Relaxed structures from a DFT study of Mn on Al's site at the inversion domain boundary of the type IDB* on (10-10) in AlN (P63mc)

They can include metastable forms and reference structures, such as a clean host or a free molecule. Learned potentials proposed many of the starting structures, and made any amorphous part.

A guest at one site (Al167MnN168, charge -1, net moment 5 μB), relaxed in r2SCAN:
336
Lattice="9.3213 0 0 0 9.9579 0 0 0 37.7299" pbc="T T T"
N -0.001 3.044 0.849
N 3.117 3.042 0.83
N 6.203 3.042 0.831
Al -0.001 4.943 0.868
Al 3.105 4.938 0.867
Al 6.215 4.938 0.867
N -0.001 8.03 0.855
N 3.111 8.027 0.852
N 6.209 8.026 0.852
Al -0.001 9.93 0.873
Al 3.107 9.927 0.867
Al 6.212 9.927 0.867
N 1.552 5.546 1.74
N 7.767 5.546 1.741
N 1.556 0.553 1.753
N 4.66 0.559 1.755
N 7.763 0.553 1.753
Al 1.563 2.461 1.761
Al 4.66 2.463 1.765
Al 7.756 2.461 1.761
N 4.66 5.532 1.758
Al 1.555 7.434 1.756
Al 4.66 7.433 1.764
Al 7.764 7.434 1.756
N 1.673 3.101 3.478
N 7.647 3.101 3.478
N 1.57 8.004 3.542
N 7.75 8.004 3.542
N 4.66 3.039 3.558
Al 4.66 4.935 3.565
Al 1.56 4.952 3.554
Al 7.759 4.952 3.554
N 4.66 8.031 3.55
Al 1.552 9.909 3.559
Al 4.66 9.932 3.56
Al 7.768 9.909 3.559
Al 3.102 2.457 4.44
Al 6.217 2.457 4.44
Al 3.112 7.431 4.448
Al 6.208 7.431 4.448
Al -0.001 7.455 4.448
N -0.001 0.383 4.457
N 3.107 0.552 4.454
N 6.213 0.552 4.454
Mn -0.001 2.447 4.463
N -0.001 5.546 4.456
N 3.116 5.546 4.461
N 6.203 5.546 4.461
N 3.109 8.036 6.249
N 6.21 8.036 6.249
N 3.107 3.049 6.255
N 6.213 3.049 6.255
Al -0.001 4.949 6.268
Al 3.105 4.939 6.251
Al 6.215 4.939 6.251
N -0.001 8.01 6.271
Al -0.001 9.902 6.256
Al 3.103 9.926 6.251
Al 6.217 9.926 6.251
N -0.001 3.111 6.421
N 1.553 0.536 7.135
N 4.66 0.544 7.127
N 7.766 0.536 7.135
Al 1.55 2.465 7.13
Al 4.66 2.465 7.112
Al 7.77 2.465 7.13
N 1.567 5.541 7.127
N 4.66 5.522 7.126
N 7.752 5.541 7.127
Al 1.558 7.445 7.117
Al 4.66 7.442 7.11
Al 7.761 7.445 7.117
Al 1.555 0.633 9.003
Al 4.66 0.638 8.997
Al 7.764 0.633 9.003
N 1.566 2.543 9.03
N 7.753 2.543 9.03
N 4.66 2.557 9.008
Al 1.555 5.617 8.994
Al 4.66 5.615 8.995
Al 7.764 5.617 8.994
N 1.555 7.539 9.011
N 4.66 7.535 9.003
N 7.765 7.539 9.011
Al -0.001 3.136 9.849
N -0.001 0.049 9.882
N 3.111 0.048 9.882
N 6.209 0.048 9.882
Al 3.11 3.139 9.866
Al 6.21 3.139 9.866
N -0.001 5.029 9.872
N 3.108 5.031 9.88
N 6.212 5.031 9.88
Al -0.001 8.12 9.859
Al 3.108 8.119 9.859
Al 6.211 8.119 9.859
Al -0.001 0.655 11.663
Al 3.108 0.653 11.665
Al 6.212 0.653 11.665
N 3.11 2.549 11.678
N 6.21 2.549 11.678
N -0.001 2.551 11.671
Al -0.001 5.629 11.658
Al 3.107 5.631 11.663
Al 6.213 5.631 11.663
N -0.001 7.526 11.671
N 3.107 7.528 11.672
N 6.212 7.528 11.672
N 1.553 0.06 12.565
N 4.66 0.06 12.569
N 7.767 0.06 12.565
Al 1.552 3.138 12.553
Al 4.66 3.139 12.56
Al 7.767 3.138 12.553
N 1.553 5.039 12.564
N 4.66 5.04 12.567
N 7.767 5.039 12.564
Al 1.552 8.117 12.553
Al 4.66 8.117 12.555
Al 7.767 8.117 12.553
Al 1.553 0.652 14.349
Al 7.767 0.652 14.349
Al 1.552 5.631 14.348
Al 7.767 5.631 14.348
Al 4.66 0.652 14.351
N 1.553 2.552 14.36
N 4.66 2.551 14.364
N 7.767 2.552 14.36
Al 4.66 5.631 14.351
N 1.553 7.53 14.358
N 4.66 7.53 14.36
N 7.767 7.53 14.358
Al -0.001 3.142 15.245
Al 3.105 3.142 15.247
Al 6.214 3.142 15.247
Al -0.001 8.12 15.245
Al 3.106 8.121 15.246
Al 6.214 8.121 15.246
N -0.001 0.062 15.254
N 3.106 0.062 15.255
N 6.214 0.062 15.255
N -0.001 5.042 15.253
N 3.106 5.042 15.254
N 6.214 5.042 15.254
Al -0.001 0.653 17.04
Al 3.106 0.653 17.04
Al 6.214 0.653 17.04
N -0.001 2.553 17.047
N 3.106 2.553 17.048
N 6.214 2.553 17.048
Al -0.001 5.632 17.039
Al 3.106 5.632 17.04
Al 6.214 5.632 17.04
N -0.001 7.532 17.046
N 3.106 7.532 17.047
N 6.214 7.532 17.047
N 1.552 0.063 17.942
N 4.66 0.064 17.942
N 7.767 0.063 17.942
Al 1.552 3.143 17.937
Al 4.66 3.143 17.937
Al 7.767 3.143 17.937
N 1.552 5.043 17.942
N 4.66 5.043 17.942
N 7.767 5.043 17.942
Al 1.552 8.122 17.936
Al 4.66 8.122 17.936
Al 7.767 8.122 17.936
Al 1.553 0.653 19.731
Al 4.66 0.653 19.731
Al 7.767 0.653 19.731
N 1.553 2.553 19.735
N 4.66 2.553 19.735
N 7.767 2.553 19.735
Al 1.553 5.632 19.731
Al 4.66 5.632 19.73
Al 7.767 5.632 19.731
N 1.553 7.532 19.734
N 4.66 7.532 19.734
N 7.767 7.532 19.734
N -0.001 0.063 20.63
N 3.106 0.063 20.63
N 6.213 0.063 20.63
Al -0.001 3.143 20.626
Al 3.106 3.143 20.626
Al 6.213 3.143 20.626
N -0.001 5.042 20.63
N 3.106 5.042 20.63
N 6.213 5.042 20.63
Al -0.001 8.122 20.626
Al 3.106 8.122 20.626
Al 6.213 8.122 20.626
Al -0.001 0.651 22.423
Al 3.106 0.651 22.423
Al 6.213 0.651 22.423
N -0.001 2.552 22.422
N 3.106 2.552 22.422
N 6.213 2.552 22.422
Al -0.001 5.63 22.423
Al 3.106 5.63 22.423
Al 6.213 5.63 22.423
N -0.001 7.531 22.422
N 3.106 7.531 22.422
N 6.213 7.531 22.422
N 1.553 0.062 23.317
N 4.66 0.062 23.317
N 7.767 0.062 23.317
Al 1.553 3.144 23.312
Al 4.66 3.144 23.312
Al 7.767 3.144 23.312
N 1.553 5.041 23.317
N 4.66 5.041 23.317
N 7.767 5.041 23.317
Al 1.553 8.123 23.312
Al 4.66 8.123 23.312
Al 7.767 8.123 23.312
Al 1.553 0.652 25.119
Al 4.66 0.652 25.119
Al 7.767 0.652 25.119
N 1.553 2.542 25.106
N 4.66 2.542 25.106
N 7.767 2.542 25.106
Al 1.553 5.632 25.119
Al 4.66 5.631 25.119
Al 7.767 5.632 25.119
N 1.553 7.521 25.106
N 4.66 7.521 25.106
N 7.767 7.521 25.106
N -0.001 0.068 25.98
N 3.106 0.068 25.98
N 6.213 0.068 25.98
Al -0.001 3.127 25.976
Al 3.106 3.127 25.976
Al 6.213 3.127 25.976
N -0.001 5.048 25.98
N 3.106 5.048 25.98
N 6.213 5.048 25.98
Al -0.001 8.106 25.977
Al 3.106 8.106 25.977
Al 6.213 8.106 25.977
N -0.001 3.027 27.852
N 3.106 3.027 27.852
N 6.213 3.027 27.852
Al -0.001 4.947 27.863
Al 3.106 4.947 27.863
Al 6.213 4.947 27.863
N -0.001 8.006 27.853
N 3.106 8.006 27.853
N 6.213 8.006 27.853
Al -0.001 9.926 27.863
Al 3.106 9.926 27.863
Al 6.213 9.926 27.863
N 1.553 0.554 28.726
N 4.66 0.554 28.726
N 7.767 0.554 28.726
Al 1.552 2.444 28.721
Al 4.66 2.444 28.721
Al 7.767 2.444 28.721
N 1.553 5.533 28.726
N 4.66 5.533 28.726
N 7.767 5.533 28.726
Al 1.553 7.423 28.722
Al 4.66 7.423 28.722
Al 7.767 7.423 28.722
N 1.552 3.036 30.513
N 4.66 3.036 30.514
N 7.767 3.036 30.513
Al 1.552 4.934 30.528
Al 4.66 4.934 30.528
Al 7.767 4.934 30.528
N 1.552 8.015 30.515
N 4.66 8.015 30.515
N 7.767 8.015 30.515
Al 1.552 9.912 30.528
Al 4.66 9.912 30.528
Al 7.767 9.912 30.528
N -0.001 0.548 31.411
N 3.106 0.547 31.41
N 6.214 0.547 31.41
Al -0.001 2.449 31.417
Al 3.106 2.449 31.416
Al 6.214 2.449 31.416
N -0.001 5.527 31.411
N 3.106 5.527 31.41
N 6.213 5.527 31.41
Al -0.001 7.428 31.419
Al 3.106 7.428 31.418
Al 6.214 7.428 31.418
N -0.001 3.038 33.201
N 3.105 3.038 33.199
N 6.215 3.038 33.199
Al -0.001 4.938 33.215
Al 3.106 4.938 33.214
Al 6.214 4.938 33.214
N -0.001 8.017 33.204
N 3.106 8.017 33.203
N 6.214 8.017 33.203
Al -0.001 9.917 33.215
Al 3.106 9.916 33.214
Al 6.214 9.916 33.214
N 1.553 0.549 34.099
N 4.66 0.549 34.097
N 7.767 0.549 34.099
Al 1.552 2.45 34.108
Al 4.66 2.449 34.103
Al 7.767 2.45 34.108
N 1.553 5.529 34.099
N 4.66 5.529 34.097
N 7.767 5.529 34.099
Al 1.553 7.429 34.112
Al 4.66 7.428 34.11
Al 7.767 7.429 34.112
N 1.552 3.041 35.888
N 4.66 3.041 35.878
N 7.767 3.041 35.888
Al 1.553 4.941 35.906
Al 4.66 4.94 35.904
Al 7.766 4.941 35.906
N 1.553 8.02 35.894
N 4.66 8.02 35.891
N 7.767 8.02 35.894
Al 1.552 9.92 35.907
Al 4.66 9.918 35.903
Al 7.767 9.92 35.907
N -0.001 0.554 36.79
N 3.108 0.551 36.786
N 6.212 0.551 36.786
Al -0.001 2.454 36.802
Al 3.11 2.452 36.792
Al 6.209 2.452 36.792
N -0.001 5.533 36.788
N 3.108 5.533 36.788
N 6.212 5.533 36.788
Al -0.001 7.432 36.805
Al 3.107 7.432 36.802
Al 6.212 7.432 36.802

A guest at one site (Al167MnN168, charge -1, net moment 5 μB), relaxed in r2SCAN:
336
Lattice="9.3213 0 0 0 9.9579 0 0 0 37.7299" pbc="T T T"
N 3.121 3.055 0.85
N 9.307 3.055 0.85
N 6.214 3.044 0.855
Al 3.112 4.943 0.861
Al 6.214 4.944 0.869
Al 9.316 4.943 0.861
N 3.108 8.019 0.852
N 6.214 8.023 0.857
N 9.32 8.019 0.852
Al 0.004 9.927 0.851
Al 3.103 9.927 0.851
Al 6.214 9.925 0.867
N 1.553 0.612 1.597
Al 1.553 2.46 1.749
N 1.553 5.512 1.735
N 4.661 0.553 1.753
N 7.766 0.553 1.753
Al 4.659 2.452 1.762
Al 7.768 2.452 1.762
N 4.662 5.539 1.757
N 7.765 5.539 1.757
Al 1.553 7.416 1.76
Al 4.657 7.439 1.764
Al 7.771 7.439 1.764
N 4.67 3.054 3.547
N 7.758 3.054 3.547
Mn 1.553 9.914 3.549
N 1.553 3.054 3.554
Al 4.666 4.942 3.558
Al 7.762 4.942 3.558
Al 1.553 4.967 3.557
N 1.553 7.848 3.554
N 4.661 8.017 3.555
N 7.767 8.017 3.555
Al 4.656 9.927 3.567
Al 7.771 9.927 3.567
Al 6.214 2.437 4.44
Al 0 7.41 4.447
Al 3.107 7.41 4.447
Al 6.214 7.433 4.445
N 6.214 0.545 4.452
N 3.228 0.607 4.533
N 9.2 0.607 4.533
Al 3.114 2.454 4.451
Al 9.313 2.454 4.451
N 3.124 5.508 4.468
N 6.214 5.536 4.459
N 9.303 5.508 4.468
N 6.214 3.041 6.249
N 6.214 8.027 6.25
N 0 3.055 6.268
N 3.107 3.055 6.268
Al 3.109 4.935 6.26
Al 6.214 4.933 6.252
Al 9.318 4.935 6.26
N 3.111 8.023 6.252
N 9.317 8.023 6.252
Al 3.118 9.92 6.255
Al 6.214 9.92 6.251
Al 9.31 9.92 6.255
N 1.553 0.534 7.136
Al 4.659 2.447 7.112
Al 7.769 2.447 7.112
Al 1.553 2.454 7.112
N 1.553 5.527 7.127
N 4.665 5.521 7.131
N 7.762 5.521 7.131
Al 1.553 7.447 7.106
Al 4.661 7.443 7.112
Al 7.766 7.443 7.111
N 4.671 0.529 7.156
N 7.756 0.529 7.156
Al 1.553 0.637 9
Al 4.665 0.639 9.011
Al 7.763 0.639 9.011
N 1.553 2.558 9.008
N 4.661 2.56 9.009
N 7.766 2.56 9.009
Al 1.553 5.622 8.995
Al 4.662 5.619 8.998
Al 7.766 5.619 8.998
N 1.553 7.541 9.003
N 4.661 7.538 9.006
N 7.766 7.538 9.006
N 0 0.055 9.885
N 3.107 0.055 9.885
N 6.214 0.053 9.896
Al 0 3.144 9.856
Al 3.106 3.144 9.856
Al 6.214 3.144 9.859
N 0 5.035 9.877
N 3.106 5.035 9.877
N 6.214 5.034 9.881
Al -0.001 8.124 9.856
Al 3.107 8.124 9.856
Al 6.214 8.123 9.86
Al 0 0.656 11.667
Al 3.106 0.656 11.667
Al 6.214 0.657 11.672
N 0 2.554 11.671
N 3.107 2.554 11.671
N 6.214 2.554 11.673
Al 0 5.635 11.662
Al 3.106 5.635 11.662
Al 6.214 5.635 11.665
N 0 7.532 11.67
N 3.107 7.532 11.67
N 6.214 7.531 11.672
N 1.553 0.064 12.568
N 4.659 0.064 12.57
N 7.769 0.064 12.57
Al 1.553 3.142 12.554
Al 4.66 3.142 12.555
Al 7.768 3.142 12.555
N 1.553 5.043 12.565
N 4.66 5.043 12.565
N 7.768 5.043 12.565
Al 1.553 8.121 12.553
Al 4.66 8.121 12.554
Al 7.768 8.121 12.554
Al 1.553 5.634 14.35
Al 1.553 0.655 14.352
Al 4.66 0.655 14.353
Al 7.768 0.655 14.353
N 1.553 2.555 14.359
N 4.66 2.555 14.36
N 7.768 2.555 14.36
Al 4.66 5.634 14.35
Al 7.768 5.634 14.35
N 1.553 7.534 14.358
N 4.66 7.534 14.359
N 7.768 7.534 14.359
Al 0 3.145 15.247
Al 3.106 3.145 15.247
Al 6.214 3.145 15.246
Al 0 8.123 15.246
Al 3.106 8.123 15.246
Al 6.214 8.123 15.246
N 0 0.065 15.256
N 3.106 0.065 15.256
N 6.214 0.066 15.255
N 0 5.045 15.254
N 3.106 5.045 15.254
N 6.214 5.045 15.253
Al 0 0.656 17.042
Al 3.107 0.656 17.042
Al 6.214 0.655 17.042
N 0 2.555 17.047
N 3.107 2.555 17.047
N 6.214 2.555 17.047
Al 0 5.634 17.04
Al 3.107 5.634 17.04
Al 6.214 5.634 17.04
N 0 7.534 17.047
N 3.107 7.534 17.047
N 6.214 7.534 17.046
N 1.553 0.066 17.943
N 4.66 0.066 17.942
N 7.767 0.066 17.942
Al 1.553 3.145 17.937
Al 4.66 3.145 17.937
Al 7.767 3.145 17.937
N 1.553 5.045 17.942
N 4.66 5.045 17.942
N 7.767 5.045 17.942
Al 1.553 8.124 17.937
Al 4.66 8.124 17.937
Al 7.767 8.124 17.937
Al 1.553 0.655 19.732
Al 4.66 0.655 19.732
Al 7.767 0.655 19.732
N 1.553 2.555 19.734
N 4.66 2.555 19.734
N 7.767 2.555 19.734
Al 1.553 5.634 19.731
Al 4.66 5.634 19.731
Al 7.767 5.634 19.731
N 1.553 7.533 19.734
N 4.66 7.533 19.734
N 7.767 7.533 19.734
N 0 0.065 20.63
N 3.107 0.065 20.63
N 6.214 0.065 20.63
Al 0 3.144 20.627
Al 3.107 3.144 20.627
Al 6.214 3.144 20.627
N 0 5.044 20.629
N 3.107 5.044 20.629
N 6.214 5.044 20.629
Al 0 8.123 20.627
Al 3.107 8.123 20.627
Al 6.214 8.123 20.627
Al 0 0.652 22.424
Al 3.107 0.652 22.424
Al 6.214 0.652 22.424
N 0 2.553 22.422
N 3.107 2.553 22.422
N 6.214 2.553 22.422
Al 0 5.63 22.423
Al 3.107 5.631 22.423
Al 6.214 5.63 22.423
N 0 7.532 22.422
N 3.107 7.532 22.422
N 6.214 7.532 22.422
N 1.553 0.063 23.317
N 4.66 0.063 23.317
N 7.767 0.063 23.317
Al 1.553 3.144 23.313
Al 4.66 3.144 23.313
Al 7.767 3.144 23.313
N 1.553 5.041 23.317
N 4.66 5.041 23.317
N 7.767 5.041 23.317
Al 1.553 8.123 23.313
Al 4.66 8.123 23.313
Al 7.767 8.123 23.313
Al 1.553 0.653 25.119
Al 4.66 0.653 25.119
Al 7.767 0.653 25.119
N 1.553 2.543 25.106
N 4.66 2.543 25.106
N 7.767 2.543 25.106
Al 1.553 5.632 25.119
Al 4.66 5.631 25.12
Al 7.767 5.631 25.12
N 1.553 7.521 25.106
N 4.66 7.521 25.106
N 7.767 7.521 25.106
N 0 0.068 25.979
N 3.107 0.068 25.979
N 6.214 0.068 25.979
Al 0 3.127 25.977
Al 3.107 3.127 25.977
Al 6.214 3.127 25.977
N 0 5.047 25.979
N 3.107 5.047 25.979
N 6.214 5.047 25.98
Al 0 8.106 25.977
Al 3.107 8.106 25.977
Al 6.214 8.106 25.977
N 0 3.026 27.852
N 3.107 3.027 27.852
N 6.214 3.026 27.852
Al 0 4.947 27.864
Al 3.107 4.947 27.864
Al 6.214 4.947 27.864
N 0 8.005 27.852
N 3.107 8.005 27.852
N 6.214 8.005 27.852
Al 0 9.926 27.863
Al 3.107 9.926 27.863
Al 6.214 9.926 27.863
N 1.553 0.554 28.725
N 4.66 0.554 28.724
N 7.768 0.554 28.724
Al 1.553 2.444 28.722
Al 4.66 2.444 28.722
Al 7.768 2.444 28.722
N 1.553 5.533 28.726
N 4.66 5.533 28.725
N 7.768 5.533 28.725
Al 1.553 7.422 28.722
Al 4.66 7.422 28.722
Al 7.768 7.422 28.722
N 1.553 3.036 30.515
N 4.66 3.036 30.514
N 7.768 3.036 30.514
Al 1.553 4.933 30.53
Al 4.66 4.933 30.529
Al 7.768 4.933 30.529
N 1.553 8.015 30.514
N 4.66 8.015 30.514
N 7.768 8.015 30.514
Al 1.553 9.912 30.528
Al 4.66 9.912 30.527
Al 7.768 9.912 30.527
N 0 0.547 31.409
N 3.107 0.547 31.409
N 6.214 0.548 31.404
Al 0 2.448 31.419
Al 3.107 2.448 31.419
Al 6.214 2.448 31.417
N 0 5.526 31.411
N 3.107 5.526 31.411
N 6.214 5.526 31.409
Al 0 7.427 31.419
Al 3.107 7.427 31.419
Al 6.214 7.427 31.416
N 0 3.038 33.204
N 3.107 3.038 33.204
N 6.214 3.039 33.201
Al 0 4.937 33.216
Al 3.107 4.937 33.216
Al 6.214 4.937 33.214
N -0.001 8.017 33.203
N 3.107 8.017 33.203
N 6.214 8.016 33.2
Al 0 9.917 33.214
Al 3.107 9.917 33.214
Al 6.214 9.916 33.207
N 1.553 0.55 34.095
N 4.664 0.549 34.09
N 7.763 0.549 34.09
Al 1.553 2.449 34.113
Al 4.661 2.449 34.11
Al 7.766 2.449 34.11
N 1.553 5.528 34.1
N 4.661 5.528 34.098
N 7.766 5.528 34.098
Al 1.553 7.429 34.112
Al 4.661 7.427 34.109
Al 7.766 7.427 34.109
N 1.553 3.04 35.896
N 4.662 3.042 35.89
N 7.766 3.042 35.89
Al 1.553 4.94 35.908
Al 4.661 4.94 35.905
Al 7.767 4.94 35.905
N 1.553 8.021 35.892
N 4.664 8.018 35.89
N 7.764 8.018 35.89
Al 1.553 9.924 35.906
Al 4.666 9.918 35.895
Al 7.762 9.918 35.895
N 3.122 0.55 36.764
N 6.214 0.552 36.787
N 9.306 0.55 36.764
Al 3.109 2.447 36.804
Al 9.318 2.447 36.804
Al 6.214 2.452 36.802
N 3.109 5.535 36.785
N 6.214 5.531 36.792
N 9.319 5.535 36.785
Al 3.108 7.434 36.8
Al 6.214 7.431 36.804
Al 9.32 7.434 36.8

A guest at one site (Al167MnN168, charge -1, net moment 5 μB), relaxed in r2SCAN:
336
Lattice="9.3213 0 0 0 9.9579 0 0 0 37.7299" pbc="T T T"
N 0 3.041 0.862
N 3.107 3.041 0.862
N 6.214 3.041 0.862
Al 0 4.941 0.865
Al 3.107 4.941 0.865
Al 6.214 4.941 0.865
N 0 8.019 0.862
N 3.107 8.019 0.862
N 6.214 8.019 0.862
Al 0 9.919 0.865
Al 3.107 9.919 0.865
Al 6.214 9.919 0.865
N 1.553 0.551 1.757
N 4.661 0.551 1.757
N 7.768 0.551 1.757
Al 1.553 2.451 1.761
Al 4.661 2.451 1.761
Al 7.768 2.451 1.761
N 1.553 5.53 1.757
N 4.661 5.53 1.757
N 7.768 5.53 1.757
Al 1.553 7.43 1.761
Al 4.661 7.43 1.761
Al 7.768 7.43 1.761
N 1.553 3.042 3.549
N 4.661 3.042 3.55
N 7.768 3.042 3.549
N 1.553 8.021 3.55
N 4.661 8.021 3.55
N 7.768 8.021 3.55
Al 1.553 4.943 3.557
Al 4.661 4.943 3.557
Al 7.768 4.943 3.557
Al 1.553 9.922 3.556
Al 4.661 9.922 3.557
Al 7.768 9.922 3.556
N 0 0.553 4.444
N 3.107 0.553 4.443
N 6.215 0.553 4.443
Al 0 2.45 4.447
Al 3.107 2.45 4.446
Al 6.215 2.45 4.446
N 0 5.532 4.445
N 3.107 5.532 4.445
N 6.214 5.532 4.445
Al 0 7.429 4.447
Al 3.107 7.429 4.447
Al 6.214 7.429 4.447
N 0 3.052 6.235
N 3.106 3.052 6.233
N 6.215 3.052 6.233
N 0 8.031 6.235
N 3.107 8.031 6.235
N 6.215 8.031 6.235
Al 0 4.942 6.254
Al 3.107 4.942 6.253
Al 6.215 4.942 6.253
Al 0 9.921 6.253
Al 3.107 9.921 6.252
Al 6.215 9.921 6.252
N 1.554 0.548 7.106
N 4.661 0.549 7.101
N 7.768 0.548 7.106
Al 1.554 2.467 7.111
Al 4.661 2.468 7.108
Al 7.768 2.467 7.111
N 1.554 5.526 7.108
N 4.661 5.526 7.106
N 7.768 5.526 7.108
Al 1.553 7.446 7.113
Al 4.661 7.445 7.111
Al 7.768 7.446 7.113
Al 1.554 0.644 8.997
Al 4.661 0.645 8.989
Al 7.768 0.644 8.997
N 1.554 2.565 8.982
N 4.661 2.566 8.978
N 7.768 2.565 8.982
Al 1.553 5.624 8.999
Al 4.661 5.624 8.997
Al 7.768 5.624 8.999
N 1.553 7.544 8.983
N 4.661 7.543 8.98
N 7.768 7.544 8.983
N 3.111 0.057 9.845
N 6.21 0.057 9.845
N 0 0.057 9.85
Al 0 3.146 9.858
Al 3.108 3.147 9.855
Al 6.213 3.147 9.855
N 0 5.036 9.856
N 3.108 5.036 9.854
N 6.213 5.036 9.854
Al 0 8.126 9.86
Al 3.108 8.126 9.857
Al 6.213 8.126 9.857
N 0 2.549 11.645
N 3.111 2.553 11.642
N 6.211 2.553 11.642
N 0 7.531 11.649
N 3.109 7.528 11.643
N 6.212 7.528 11.643
Al 0 0.649 11.664
Al 3.113 0.655 11.653
Al 6.208 0.655 11.653
Al 0 5.633 11.666
Al 3.108 5.632 11.663
Al 6.214 5.633 11.663
N 1.569 0.061 12.516
N 4.661 0.059 12.54
N 7.752 0.061 12.516
N 1.556 5.035 12.538
N 4.661 5.038 12.545
N 7.766 5.035 12.538
Al 1.555 3.134 12.552
Al 4.661 3.137 12.555
Al 7.767 3.134 12.552
Al 1.556 8.121 12.555
Al 4.661 8.116 12.553
Al 7.765 8.121 12.555
Al 1.55 0.641 14.335
Al 7.772 0.641 14.335
N 1.555 2.548 14.334
N 4.661 2.544 14.339
N 7.767 2.548 14.334
Al 1.558 5.625 14.345
Al 7.763 5.625 14.345
N 1.567 7.512 14.332
N 4.661 7.523 14.337
N 7.754 7.512 14.332
Al 4.661 0.644 14.351
Al 4.661 5.624 14.352
N 0 9.956 15.08
N 3.108 0.056 15.235
N 6.213 0.056 15.235
Al 3.103 3.127 15.247
Al 6.218 3.127 15.247
Al 0 3.15 15.243
N 3.109 5.027 15.24
N 6.212 5.027 15.24
N 0 5.055 15.218
Al 0 8.107 15.232
Al 3.106 8.114 15.245
Al 6.215 8.114 15.245
Al 3.104 0.639 17.048
Al 6.218 0.639 17.048
Mn 0 0.651 17.031
N 3.108 2.547 17.038
N 6.214 2.547 17.038
N 0 2.717 17.037
Al 0 5.599 17.039
Al 3.112 5.623 17.039
Al 6.209 5.623 17.039
N 0 7.511 17.036
N 3.117 7.511 17.029
N 6.204 7.511 17.029
N 4.661 0.061 17.934
Al 4.661 3.127 17.934
Al 1.553 3.151 17.935
Al 7.768 3.151 17.935
N 4.661 5.027 17.942
N 1.571 5.055 17.95
N 7.75 5.055 17.95
Al 1.561 8.108 17.94
Al 4.661 8.124 17.928
Al 7.76 8.108 17.94
N 1.676 9.957 18.015
N 7.646 9.957 18.015
Al 1.565 0.64 19.732
Al 4.661 0.638 19.727
Al 7.757 0.64 19.732
N 1.557 2.548 19.739
N 4.661 2.543 19.737
N 7.764 2.548 19.739
Al 1.556 5.625 19.735
Al 4.661 5.626 19.727
Al 7.765 5.625 19.735
N 4.661 7.528 19.733
N 1.553 7.513 19.752
N 7.768 7.513 19.751
N 0 0.058 20.643
Al 0 3.13 20.619
Al 3.108 3.133 20.625
Al 6.213 3.133 20.625
N 0 5.03 20.637
N 3.112 5.034 20.64
N 6.209 5.034 20.64
Al 0 8.118 20.623
Al 3.106 8.123 20.624
Al 6.216 8.123 20.624
N 3.118 0.06 20.663
N 6.204 0.06 20.662
Al 0 0.648 22.422
Al 3.111 0.65 22.432
Al 6.21 0.65 22.432
N 0 2.55 22.432
N 3.108 2.552 22.436
N 6.213 2.552 22.436
Al 0 5.628 22.419
Al 3.108 5.629 22.421
Al 6.213 5.629 22.421
N 0 7.528 22.434
N 3.109 7.528 22.433
N 6.213 7.528 22.433
N 1.553 0.063 23.334
N 4.661 0.063 23.345
N 7.768 0.063 23.334
Al 1.553 3.145 23.31
Al 4.661 3.146 23.314
Al 7.768 3.145 23.31
N 1.554 5.042 23.328
N 4.661 5.043 23.332
N 7.768 5.042 23.328
Al 1.554 8.124 23.31
Al 4.661 8.125 23.313
Al 7.767 8.124 23.31
Al 1.553 0.658 25.12
Al 4.661 0.659 25.126
Al 7.768 0.658 25.12
N 1.553 2.549 25.119
N 4.661 2.549 25.123
N 7.768 2.549 25.119
Al 1.553 5.638 25.117
Al 4.661 5.638 25.119
Al 7.768 5.638 25.117
N 1.554 7.527 25.12
N 4.661 7.527 25.122
N 7.767 7.527 25.12
N 0 0.077 25.995
N 3.106 0.077 25.997
N 6.215 0.077 25.997
Al 0 3.135 25.976
Al 3.106 3.136 25.977
Al 6.215 3.136 25.977
N 0 5.056 25.992
N 3.106 5.056 25.993
N 6.215 5.056 25.993
Al 0 8.114 25.977
Al 3.107 8.115 25.978
Al 6.214 8.115 25.978
N 0 3.037 27.866
N 3.107 3.037 27.867
N 6.214 3.037 27.867
Al 0 4.956 27.863
Al 3.107 4.956 27.864
Al 6.214 4.956 27.863
N 0 8.015 27.867
N 3.107 8.015 27.868
N 6.214 8.015 27.868
Al 0 9.935 27.865
Al 3.106 9.935 27.866
Al 6.215 9.935 27.866
N 1.553 0.562 28.741
N 4.661 0.562 28.741
N 7.768 0.562 28.741
Al 1.553 2.452 28.722
Al 4.661 2.452 28.722
Al 7.768 2.452 28.722
N 1.553 5.541 28.74
N 4.661 5.541 28.739
N 7.768 5.541 28.74
Al 1.553 7.431 28.722
Al 4.661 7.431 28.722
Al 7.768 7.431 28.722
N 1.553 3.042 30.529
N 4.661 3.042 30.529
N 7.768 3.042 30.529
Al 1.553 4.94 30.528
Al 4.661 4.94 30.528
Al 7.768 4.94 30.528
N 1.553 8.021 30.529
N 4.661 8.021 30.529
N 7.768 8.021 30.529
Al 1.553 9.919 30.529
Al 4.661 9.919 30.529
Al 7.768 9.919 30.529
N 0 0.553 31.425
N 3.107 0.552 31.425
N 6.214 0.552 31.425
Al 0 2.454 31.418
Al 3.107 2.454 31.418
Al 6.214 2.454 31.418
N 0 5.531 31.424
N 3.107 5.531 31.424
N 6.214 5.531 31.424
Al 0 7.432 31.418
Al 3.107 7.432 31.418
Al 6.214 7.432 31.418
N 0 3.041 33.217
N 3.107 3.041 33.217
N 6.214 3.041 33.217
Al 0 4.94 33.214
Al 3.107 4.94 33.214
Al 6.214 4.94 33.214
N 0 8.02 33.217
N 3.107 8.02 33.217
N 6.214 8.02 33.217
Al 0 9.919 33.215
Al 3.107 9.919 33.215
Al 6.214 9.919 33.215
N 1.554 0.551 34.112
N 4.661 0.551 34.112
N 7.768 0.551 34.112
Al 1.554 2.451 34.11
Al 4.661 2.451 34.11
Al 7.768 2.451 34.11
N 1.554 5.53 34.112
N 4.661 5.53 34.112
N 7.768 5.53 34.112
Al 1.554 7.43 34.11
Al 4.661 7.43 34.11
Al 7.768 7.43 34.11
N 1.554 3.04 35.904
N 4.661 3.04 35.904
N 7.768 3.04 35.904
Al 1.554 4.94 35.904
Al 4.661 4.94 35.904
Al 7.768 4.94 35.904
N 1.554 8.019 35.904
N 4.661 8.019 35.904
N 7.768 8.019 35.904
Al 1.554 9.919 35.904
Al 4.661 9.919 35.904
Al 7.768 9.919 35.904
N 0 0.551 36.799
N 3.107 0.551 36.8
N 6.214 0.551 36.8
Al 0 2.45 36.801
Al 3.107 2.45 36.801
Al 6.214 2.45 36.801
N 0 5.53 36.8
N 3.107 5.53 36.8
N 6.214 5.53 36.8
Al 0 7.429 36.801
Al 3.107 7.429 36.801
Al 6.214 7.429 36.801
